Relaxed structures from a DFT study of Cr on Ga's site in GaAs (F-43m)

They can include metastable forms and reference structures, such as a clean host or a free molecule. Learned potentials proposed many of the starting structures, and made any amorphous part.

A periodic cell (As108CrGa107, net moment 3 μB), relaxed in HSE06:
216
Lattice="0 0 -17.0037 17.0042 0 0 0 -17.0043 0" pbc="T T T"
Ga 0.005 -5.669 -16.999
Ga 5.675 -5.675 -16.999
Ga 2.854 -2.854 -16.989
Ga 5.669 -0.005 -16.999
As 1.429 -15.649 -15.573
As 7.086 -15.589 -15.587
As 12.763 -15.584 -15.597
As 4.24 -12.765 -15.589
As 9.921 -12.754 -15.588
As 15.584 -12.762 -15.597
As 1.415 -9.921 -15.588
As 7.083 -9.924 -15.588
As 12.754 -9.921 -15.588
As 4.255 -7.091 -15.585
As 9.924 -7.083 -15.588
As 15.588 -7.086 -15.587
As 1.427 -4.264 -15.576
As 7.091 -4.255 -15.585
As 12.765 -4.24 -15.589
As 4.264 -1.427 -15.576
As 9.922 -1.415 -15.589
As 15.65 -1.43 -15.573
Ga -0.001 -14.191 -14.187
Ga 5.667 -14.175 -14.171
Ga 11.342 -14.174 -14.175
Ga 2.832 -11.34 -14.172
Ga 8.503 -11.34 -14.171
Ga 14.174 -11.342 -14.175
Ga 0.002 -8.504 -14.169
Ga 5.671 -8.508 -14.168
Ga 11.339 -8.503 -14.171
Ga 2.841 -5.679 -14.163
Ga 8.508 -5.67 -14.168
Ga 14.175 -5.667 -14.17
Ga 5.679 -2.841 -14.163
Ga 11.34 -2.832 -14.172
Ga 8.504 -0.002 -14.169
Ga 14.191 0 -14.187
Ga 0.015 -2.857 -14.146
Ga 2.857 -0.015 -14.146
As 9.922 -15.587 -12.756
As 15.591 -15.591 -12.752
As 1.415 -12.764 -12.763
As 7.083 -12.755 -12.755
As 12.755 -12.755 -12.756
As 4.25 -9.924 -12.754
As 9.919 -9.919 -12.756
As 15.587 -9.922 -12.756
As 7.087 -7.087 -12.753
As 12.754 -7.083 -12.755
As 9.924 -4.25 -12.754
As 12.764 -1.415 -12.763
As 4.263 -15.59 -12.74
As 1.419 -7.091 -12.749
As 4.256 -4.256 -12.748
As 15.59 -4.264 -12.74
As 1.428 -1.427 -12.739
As 7.091 -1.419 -12.749
Ga 2.833 -14.175 -11.337
Ga 8.502 -14.172 -11.339
Ga 14.171 -14.171 -11.337
Ga -0.002 -11.343 -11.341
Ga 5.668 -11.339 -11.336
Ga 11.336 -11.337 -11.34
Ga 2.836 -8.508 -11.333
Ga 8.504 -8.504 -11.336
Ga 14.171 -8.502 -11.339
Ga 0.005 -5.676 -11.328
Ga 5.672 -5.672 -11.332
Ga 11.339 -5.668 -11.336
Ga 2.842 -2.842 -11.324
Ga 8.508 -2.836 -11.334
Ga 14.175 -2.833 -11.337
Ga 0.005 -0.005 -11.334
Ga 5.676 -0.005 -11.328
Ga 11.343 0.002 -11.341
As 1.417 -15.589 -9.917
As 7.086 -15.586 -9.918
As 12.754 -15.587 -9.92
As 4.249 -12.754 -9.921
As 9.916 -12.751 -9.924
As 15.587 -12.754 -9.92
As 1.416 -9.924 -9.921
As 7.084 -9.919 -9.92
As 12.751 -9.917 -9.924
As 4.251 -7.087 -9.917
As 9.919 -7.084 -9.92
As 15.586 -7.086 -9.918
As 1.419 -4.255 -9.912
As 7.087 -4.251 -9.917
As 12.754 -4.249 -9.92
As 4.255 -1.419 -9.912
As 9.924 -1.416 -9.921
As 15.588 -1.417 -9.917
Ga 0 -14.171 -8.501
Ga 5.665 -14.171 -8.502
Ga 11.333 -14.169 -8.508
Ga 2.833 -11.339 -8.501
Ga 8.501 -11.336 -8.503
Ga 14.168 -11.333 -8.508
Ga 0 -8.499 -8.505
Ga 5.668 -8.503 -8.5
Ga 11.336 -8.5 -8.503
Ga 2.836 -5.671 -8.496
Ga 8.503 -5.668 -8.5
Ga 14.171 -5.665 -8.502
Ga 0.002 -2.835 -8.5
Ga 5.671 -2.836 -8.496
Ga 11.339 -2.833 -8.501
Ga 2.835 -0.002 -8.5
Ga 8.499 0 -8.505
Ga 14.171 0 -8.501
As 4.249 -15.587 -7.082
As 9.909 -15.583 -7.095
As 15.585 -15.585 -7.085
As 1.416 -12.753 -7.084
As 7.08 -12.751 -7.087
As 12.747 -12.747 -7.094
As 4.248 -9.919 -7.085
As 9.916 -9.916 -7.088
As 15.583 -9.909 -7.095
As 1.416 -7.083 -7.08
As 7.084 -7.084 -7.085
As 12.751 -7.08 -7.087
As 4.25 -4.25 -7.08
As 9.919 -4.248 -7.085
As 15.587 -4.248 -7.082
As 1.415 -1.415 -7.083
As 7.083 -1.416 -7.08
As 12.753 -1.416 -7.084
Ga 5.662 -17.003 -5.661
Ga 11.321 -17.002 -5.683
Ga 17.002 -17.002 -5.665
Ga 2.83 -14.173 -5.663
Ga 8.496 -14.169 -5.671
Ga 14.163 -14.163 -5.678
Ga 5.664 -11.336 -5.668
Ga 11.333 -11.333 -5.671
Ga 17.002 -11.321 -5.683
Ga 2.833 -8.503 -5.664
Ga 8.5 -8.5 -5.668
Ga 14.168 -8.496 -5.671
Ga 5.668 -5.668 -5.665
Ga 11.336 -5.664 -5.667
Ga 17.002 -5.662 -5.661
Ga 2.831 -2.831 -5.664
Ga 8.503 -2.833 -5.664
Ga 14.173 -2.83 -5.663
As 12.725 -15.575 -4.279
As 9.91 -12.747 -4.257
As 15.575 -12.725 -4.28
As 1.416 -9.92 -4.251
As 7.08 -9.916 -4.253
As 12.747 -9.91 -4.257
As 9.916 -7.08 -4.253
As 9.921 -1.416 -4.25
As 1.407 -15.583 -4.243
As 7.084 -15.587 -4.25
As 4.248 -12.755 -4.25
As 4.248 -7.083 -4.249
As 15.587 -7.084 -4.25
As 1.414 -4.24 -4.239
As 7.083 -4.248 -4.249
As 12.755 -4.248 -4.249
As 4.24 -1.414 -4.239
As 15.583 -1.407 -4.243
Ga 14.142 -16.976 -2.863
Ga 16.977 -14.141 -2.864
Ga 5.666 -14.171 -2.833
Ga 11.327 -14.163 -2.841
Ga 2.83 -11.342 -2.83
Ga 8.496 -11.333 -2.835
Ga 14.163 -11.326 -2.841
Ga 0 -8.503 -2.833
Ga 5.665 -8.502 -2.833
Ga 11.333 -8.496 -2.835
Ga 2.833 -5.666 -2.829
Ga 8.502 -5.665 -2.832
Ga 14.171 -5.666 -2.833
Ga -0.002 -2.816 -2.814
Ga 5.666 -2.833 -2.829
Ga 11.342 -2.829 -2.83
Ga 2.815 0.002 -2.814
Ga 8.503 0 -2.833
As 15.533 -15.531 -1.477
As 4.251 -15.59 -1.414
As 9.92 -15.586 -1.419
As 1.407 -12.762 -1.421
As 7.084 -12.754 -1.417
As 12.727 -12.726 -1.429
As 4.248 -9.922 -1.417
As 9.91 -9.91 -1.421
As 15.586 -9.919 -1.419
As 1.417 -7.086 -1.415
As 7.085 -7.085 -1.417
As 12.754 -7.084 -1.417
As 4.261 -4.261 -1.413
As 15.59 -4.252 -1.414
As 9.922 -4.248 -1.417
As 1.426 -1.426 -1.356
As 7.086 -1.417 -1.416
As 12.762 -1.406 -1.42
Ga 11.34 -17.002 -0.002
Cr 16.956 -16.957 -0.043
Ga 2.815 -14.191 0
Ga 8.503 -14.171 0
Ga 14.144 -14.144 -0.029
Ga 5.662 -11.343 -0.001
Ga 11.322 -11.322 -0.002
Ga 17.002 -11.34 -0.002
Ga 2.835 -8.504 0.002
Ga 8.499 -8.499 0
Ga 14.171 -8.503 0
Ga 11.343 -5.662 -0.002
Ga 8.504 -2.834 0.002
Ga 14.191 -2.816 0

A periodic cell (As108CrGa107, charge +1, net moment 2 μB), relaxed in HSE06:
216
Lattice="0 0 -17.0037 17.0042 0 0 0 -17.0043 0" pbc="T T T"
Ga 14.168 -14.168 -16.986
Ga 11.339 -11.339 -17
Ga 5.668 -5.669 -17
Ga 2.841 -2.841 -16.99
Cr 0.018 -0.016 -16.986
As 1.416 -15.577 -15.588
As 7.087 -15.587 -15.587
As 12.744 -15.586 -15.586
As 4.252 -12.752 -15.583
As 9.918 -12.752 -15.587
As 15.586 -12.744 -15.586
As 1.417 -9.916 -15.587
As 7.084 -9.92 -15.586
As 12.752 -9.918 -15.587
As 4.251 -7.085 -15.587
As 9.92 -7.084 -15.586
As 15.587 -7.087 -15.587
As 1.417 -4.256 -15.587
As 7.085 -4.251 -15.587
As 12.752 -4.251 -15.583
As 4.256 -1.417 -15.587
As 9.916 -1.417 -15.587
As 15.578 -1.415 -15.59
Ga 14.157 -16.982 -14.159
Ga 5.671 -14.172 -14.171
Ga 11.329 -14.164 -14.164
Ga 16.982 -14.156 -14.158
Ga 2.833 -11.332 -14.171
Ga 8.502 -11.335 -14.169
Ga 14.164 -11.329 -14.164
Ga 0 -8.502 -14.168
Ga 5.669 -8.502 -14.169
Ga 11.335 -8.502 -14.169
Ga 2.839 -5.672 -14.165
Ga 8.502 -5.669 -14.169
Ga 14.172 -5.671 -14.171
Ga 0.014 -2.841 -14.163
Ga 5.672 -2.839 -14.165
Ga 11.332 -2.833 -14.171
Ga 2.841 -0.014 -14.163
Ga 8.502 -0.001 -14.168
As 4.25 -15.584 -12.753
As 9.917 -15.587 -12.752
As 1.421 -12.752 -12.752
As 7.084 -12.753 -12.753
As 12.752 -12.752 -12.752
As 4.251 -9.919 -12.753
As 9.919 -9.919 -12.752
As 15.587 -9.917 -12.752
As 1.417 -7.085 -12.753
As 7.085 -7.085 -12.752
As 12.753 -7.084 -12.753
As 4.252 -4.252 -12.752
As 9.919 -4.251 -12.753
As 15.584 -4.25 -12.754
As 7.085 -1.417 -12.753
As 12.753 -1.421 -12.753
As 15.587 -15.587 -12.744
As 1.417 -1.417 -12.748
Ga 11.335 -16.998 -11.334
Ga 2.833 -14.172 -11.333
Ga 8.501 -14.169 -11.334
Ga 14.164 -14.164 -11.329
Ga 5.668 -11.336 -11.336
Ga 11.334 -11.334 -11.333
Ga 16.998 -11.335 -11.334
Ga 2.835 -8.502 -11.335
Ga 8.502 -8.502 -11.335
Ga 14.169 -8.501 -11.334
Ga 0.004 -5.669 -11.335
Ga 5.67 -5.67 -11.334
Ga 11.336 -5.668 -11.336
Ga 2.839 -2.839 -11.332
Ga 8.502 -2.835 -11.335
Ga 14.172 -2.833 -11.333
Ga 0.001 -0.001 -11.329
Ga 5.669 -0.004 -11.335
As 1.417 -15.587 -9.917
As 7.084 -15.588 -9.92
As 12.752 -15.587 -9.917
As 4.251 -12.753 -9.92
As 9.919 -12.753 -9.918
As 15.587 -12.752 -9.917
As 1.418 -9.92 -9.92
As 7.085 -9.919 -9.919
As 12.753 -9.919 -9.918
As 4.251 -7.085 -9.919
As 9.919 -7.085 -9.919
As 15.588 -7.084 -9.92
As 1.417 -4.251 -9.919
As 7.085 -4.251 -9.919
As 12.753 -4.251 -9.92
As 4.251 -1.417 -9.919
As 9.92 -1.418 -9.92
As 15.587 -1.417 -9.917
Ga 8.504 -17.002 -8.5
Ga 0 -14.17 -8.501
Ga 5.67 -14.169 -8.503
Ga 11.336 -14.169 -8.499
Ga 2.835 -11.335 -8.502
Ga 8.502 -11.335 -8.502
Ga 14.169 -11.336 -8.499
Ga 5.669 -8.502 -8.502
Ga 11.335 -8.503 -8.502
Ga 17.002 -8.504 -8.5
Ga 2.835 -5.669 -8.502
Ga 8.502 -5.669 -8.502
Ga 14.169 -5.67 -8.503
Ga 0.001 -2.836 -8.502
Ga 5.669 -2.835 -8.502
Ga 11.335 -2.835 -8.502
Ga 2.836 -0.001 -8.502
Ga 14.17 0 -8.502
As 4.251 -15.587 -7.087
As 9.922 -15.588 -7.082
As 15.587 -15.587 -7.087
As 1.417 -12.752 -7.087
As 7.086 -12.753 -7.085
As 12.754 -12.754 -7.083
As 4.252 -9.919 -7.085
As 9.919 -9.92 -7.085
As 15.588 -9.922 -7.082
As 1.418 -7.084 -7.084
As 7.085 -7.085 -7.085
As 12.753 -7.086 -7.085
As 4.251 -4.251 -7.085
As 9.919 -4.252 -7.086
As 15.587 -4.252 -7.087
As 1.417 -1.417 -7.088
As 7.084 -1.418 -7.084
As 12.752 -1.417 -7.087
Ga 5.67 -16.998 -5.669
Ga 2.84 -14.164 -5.675
Ga 8.505 -14.169 -5.669
Ga 14.172 -14.172 -5.668
Ga 0.003 -11.339 -5.665
Ga 5.671 -11.334 -5.67
Ga 11.337 -11.337 -5.668
Ga 2.835 -8.502 -5.669
Ga 8.502 -8.503 -5.669
Ga 14.169 -8.505 -5.669
Ga 5.668 -5.668 -5.668
Ga 11.334 -5.671 -5.67
Ga 16.998 -5.67 -5.669
Ga 2.833 -2.833 -5.672
Ga 8.502 -2.835 -5.669
Ga 14.164 -2.84 -5.675
Ga 0.001 -0.001 -5.676
Ga 11.339 -0.004 -5.665
As 1.417 -15.586 -4.26
As 7.087 -15.587 -4.252
As 4.252 -12.752 -4.252
As 9.922 -12.754 -4.25
As 1.417 -9.918 -4.252
As 7.086 -9.919 -4.251
As 12.754 -9.922 -4.25
As 4.251 -7.084 -4.251
As 9.919 -7.086 -4.251
As 15.587 -7.087 -4.252
As 1.421 -4.251 -4.252
As 7.084 -4.251 -4.251
As 12.752 -4.252 -4.252
As 4.251 -1.421 -4.251
As 9.917 -1.417 -4.252
As 15.585 -1.418 -4.26
As 12.759 -15.587 -4.245
As 15.586 -12.759 -4.245
Ga 2.845 -16.982 -2.847
Ga 0.017 -14.168 -2.836
Ga 5.675 -14.164 -2.84
Ga 11.336 -14.172 -2.832
Ga 2.84 -11.329 -2.84
Ga 8.505 -11.336 -2.835
Ga 14.172 -11.336 -2.832
Ga 0 -8.503 -2.834
Ga 5.67 -8.501 -2.835
Ga 11.335 -8.505 -2.835
Ga 2.833 -5.671 -2.832
Ga 8.501 -5.67 -2.835
Ga 14.164 -5.675 -2.84
Ga 5.671 -2.833 -2.832
Ga 11.329 -2.84 -2.841
Ga 16.982 -2.846 -2.848
Ga 8.502 0 -2.834
Ga 14.168 -0.018 -2.836
As 4.26 -15.587 -1.418
As 9.917 -15.587 -1.418
As 15.611 -15.612 -1.393
As 7.087 -12.752 -1.417
As 12.759 -12.76 -1.418
As 1.417 -12.745 -1.419
As 4.252 -9.917 -1.417
As 9.922 -9.922 -1.416
As 15.587 -9.917 -1.418
As 1.417 -7.087 -1.417
As 7.084 -7.084 -1.416
As 12.752 -7.087 -1.417
As 4.25 -4.25 -1.42
As 9.917 -4.252 -1.417
As 15.586 -4.26 -1.418
As 1.414 -1.415 -1.426
As 7.087 -1.417 -1.417
As 12.744 -1.418 -1.419
Ga 2.846 -14.156 -0.022
Ga 8.502 -14.17 0
Ga 0 -11.328 0
Ga 5.67 -11.335 -0.006
Ga 2.836 -8.502 0
Ga 8.504 -8.504 -0.002
Ga 14.17 -8.503 0
Ga 0.001 -5.676 0.001
Ga 11.335 -5.67 -0.006
Ga 8.502 -2.836 0
Ga 14.156 -2.846 -0.022
Ga 5.675 -0.001 0.001
Ga 11.328 -0.001 0

A periodic cell (As108CrGa107, charge -1, net moment 4 μB), relaxed in HSE06:
216
Lattice="0 0 -17.0037 17.0042 0 0 0 -17.0043 0" pbc="T T T"
Ga 14.156 -14.213 -16.975
Ga 17 -11.338 -17.001
Ga 5.671 -5.668 -17
Ga 8.514 -2.794 -16.965
As 1.418 -15.586 -15.587
As 7.084 -15.587 -15.583
As 9.923 -12.79 -15.596
As 15.586 -12.759 -15.592
As 4.249 -12.747 -15.587
As 1.413 -9.916 -15.587
As 7.093 -9.925 -15.588
As 12.749 -9.927 -15.591
As 4.253 -7.09 -15.587
As 9.923 -7.076 -15.59
As 15.579 -7.079 -15.588
As 1.419 -4.257 -15.587
As 7.083 -4.248 -15.588
As 12.747 -4.212 -15.593
As 4.25 -1.418 -15.587
As 15.592 -1.418 -15.583
As 12.791 -15.647 -15.549
As 9.875 -1.377 -15.518
Ga 0.001 -14.169 -14.168
Ga 5.669 -14.172 -14.176
Ga 11.365 -14.213 -14.184
Ga 8.516 -11.358 -14.184
Ga 2.833 -11.332 -14.171
Ga 14.167 -11.346 -14.173
Ga 5.675 -8.507 -14.172
Ga 11.336 -8.502 -14.176
Ga 16.996 -8.5 -14.173
Ga 2.834 -5.674 -14.17
Ga 8.504 -5.662 -14.169
Ga 14.156 -5.646 -14.184
Ga 0.001 -2.834 -14.175
Ga 5.665 -2.837 -14.166
Ga 11.301 -2.808 -14.168
Ga 2.834 0 -14.169
Ga 14.207 -16.996 -14.134
Ga 8.457 -0.015 -14.125
As 4.249 -15.584 -12.752
As 7.087 -12.755 -12.755
As 12.748 -12.759 -12.755
As 1.418 -12.748 -12.754
As 4.252 -9.918 -12.754
As 9.92 -9.925 -12.761
As 15.583 -9.922 -12.757
As 1.413 -7.088 -12.754
As 7.087 -7.086 -12.755
As 12.752 -7.079 -12.761
As 4.248 -4.258 -12.752
As 15.585 -4.249 -12.755
As 1.419 -1.419 -12.751
As 9.912 -15.59 -12.749
As 15.617 -15.584 -12.723
As 9.921 -4.257 -12.742
As 7.047 -1.423 -12.715
As 12.757 -1.418 -12.749
Ga 5.648 -17.003 -11.315
Ga 2.833 -14.167 -11.338
Ga 8.507 -14.171 -11.335
Ga 14.172 -14.169 -11.335
Ga 5.671 -11.337 -11.34
Ga 11.339 -11.338 -11.34
Ga 17.002 -11.334 -11.338
Ga 2.834 -8.502 -11.337
Ga 8.505 -8.507 -11.342
Ga 14.167 -8.5 -11.344
Ga 5.67 -5.671 -11.336
Ga 11.333 -5.673 -11.333
Ga 17 -5.668 -11.34
Ga 2.834 -2.838 -11.336
Ga 8.5 -2.838 -11.332
Ga 14.165 -2.834 -11.335
Ga 0.016 -0.002 -11.32
Ga 11.336 -0.001 -11.339
As 1.424 -15.583 -9.912
As 7.083 -15.584 -9.916
As 12.753 -15.586 -9.918
As 4.251 -12.75 -9.921
As 9.919 -12.748 -9.917
As 15.586 -12.748 -9.918
As 1.416 -9.919 -9.92
As 7.085 -9.917 -9.922
As 12.753 -9.916 -9.923
As 4.251 -7.086 -9.919
As 9.918 -7.091 -9.919
As 15.586 -7.088 -9.923
As 1.415 -4.255 -9.921
As 7.084 -4.257 -9.915
As 12.753 -4.257 -9.916
As 4.242 -1.422 -9.909
As 9.918 -1.418 -9.917
As 15.589 -1.419 -9.917
Ga 5.669 -14.166 -8.503
Ga 11.336 -14.168 -8.501
Ga 17.002 -14.167 -8.502
Ga 2.834 -11.336 -8.502
Ga 8.503 -11.33 -8.501
Ga 14.169 -11.332 -8.503
Ga -0.001 -8.502 -8.502
Ga 5.669 -8.502 -8.501
Ga 11.336 -8.503 -8.502
Ga 2.835 -5.668 -8.501
Ga 8.504 -5.672 -8.5
Ga 14.17 -5.674 -8.502
Ga 0 -2.838 -8.502
Ga 5.67 -2.837 -8.499
Ga 11.337 -2.836 -8.501
Ga 2.833 0.001 -8.503
Ga 8.502 0 -8.501
Ga 14.171 0 -8.502
As 4.242 -15.582 -7.095
As 9.919 -15.585 -7.085
As 15.588 -15.584 -7.087
As 1.415 -12.75 -7.085
As 7.084 -12.746 -7.088
As 12.753 -12.747 -7.087
As 4.251 -9.918 -7.085
As 9.918 -9.911 -7.085
As 15.586 -9.918 -7.084
As 1.417 -7.086 -7.085
As 7.086 -7.086 -7.082
As 12.753 -7.09 -7.083
As 4.253 -4.254 -7.083
As 9.919 -4.254 -7.085
As 15.588 -4.258 -7.088
As 1.427 -1.422 -7.094
As 7.085 -1.418 -7.085
As 12.753 -1.418 -7.086
Ga 0.021 -17.003 -5.688
Ga 2.833 -14.166 -5.668
Ga 8.499 -14.166 -5.671
Ga 14.164 -14.172 -5.667
Ga 5.67 -11.332 -5.666
Ga 11.333 -11.33 -5.671
Ga 17 -11.337 -5.665
Ga 2.835 -8.502 -5.667
Ga 8.505 -8.496 -5.66
Ga 14.168 -8.507 -5.661
Ga 0 -5.671 -5.666
Ga 5.673 -5.666 -5.663
Ga 11.34 -5.668 -5.665
Ga 2.837 -2.837 -5.666
Ga 8.51 -2.83 -5.664
Ga 14.174 -2.837 -5.671
Ga 5.65 0.001 -5.686
Ga 11.337 0.001 -5.663
As 1.42 -15.584 -4.253
As 7.051 -15.58 -4.285
As 12.757 -15.587 -4.252
As 4.248 -12.746 -4.253
As 9.92 -12.746 -4.262
As 1.414 -9.917 -4.251
As 4.254 -7.086 -4.251
As 1.421 -4.257 -4.252
As 12.752 -4.248 -4.254
As 4.251 -1.418 -4.252
As 15.625 -1.423 -4.289
As 15.585 -12.755 -4.249
As 7.087 -9.916 -4.249
As 12.752 -9.925 -4.243
As 9.921 -7.077 -4.241
As 15.585 -7.086 -4.249
As 7.088 -4.247 -4.248
As 9.916 -1.411 -4.249
Ga 8.467 -16.98 -2.869
Ga 14.215 -0.015 -2.879
Ga 0.001 -14.171 -2.829
Ga 5.665 -14.166 -2.837
Ga 11.298 -14.196 -2.835
Ga 14.156 -11.358 -2.82
Ga 2.835 -11.33 -2.833
Ga 8.502 -11.342 -2.834
Ga 5.676 -8.496 -2.831
Ga 11.337 -8.502 -2.827
Ga 16.998 -8.507 -2.831
Ga 2.836 -5.672 -2.832
Ga 14.171 -5.662 -2.832
Ga 8.519 -5.643 -2.818
Ga 0.004 -2.838 -2.837
Ga 5.672 -2.83 -2.826
Ga 11.375 -2.794 -2.822
Ga 2.835 0 -2.834
As 9.868 -15.604 -1.468
As 12.822 -1.377 -1.461
As 4.251 -15.585 -1.417
As 15.591 -15.59 -1.425
As 12.744 -12.79 -1.413
As 1.419 -12.748 -1.418
As 7.074 -12.746 -1.416
As 4.251 -9.911 -1.418
As 9.922 -9.927 -1.414
As 15.579 -9.925 -1.416
As 1.417 -7.091 -1.418
As 7.095 -7.077 -1.416
As 12.75 -7.076 -1.414
As 4.251 -4.254 -1.417
As 15.598 -4.257 -1.415
As 9.929 -4.209 -1.407
As 1.419 -1.418 -1.418
As 7.087 -1.411 -1.42
Ga 2.835 -14.168 0
Ga 8.501 -14.196 -0.038
Ga 11.336 -11.362 0
Ga 5.665 -11.33 -0.004
Ga 2.833 -8.503 0
Ga 8.509 -8.502 0.001
Ga 14.164 -8.502 0
Ga 0.003 -5.673 -0.003
Ga 11.338 -5.643 0.002
Ga 2.835 -2.836 0
Ga 14.172 -2.808 -0.035
Ga 5.673 0.001 0.001
Cr 11.328 -0.015 -0.008
Ga 17.001 -0.001 0
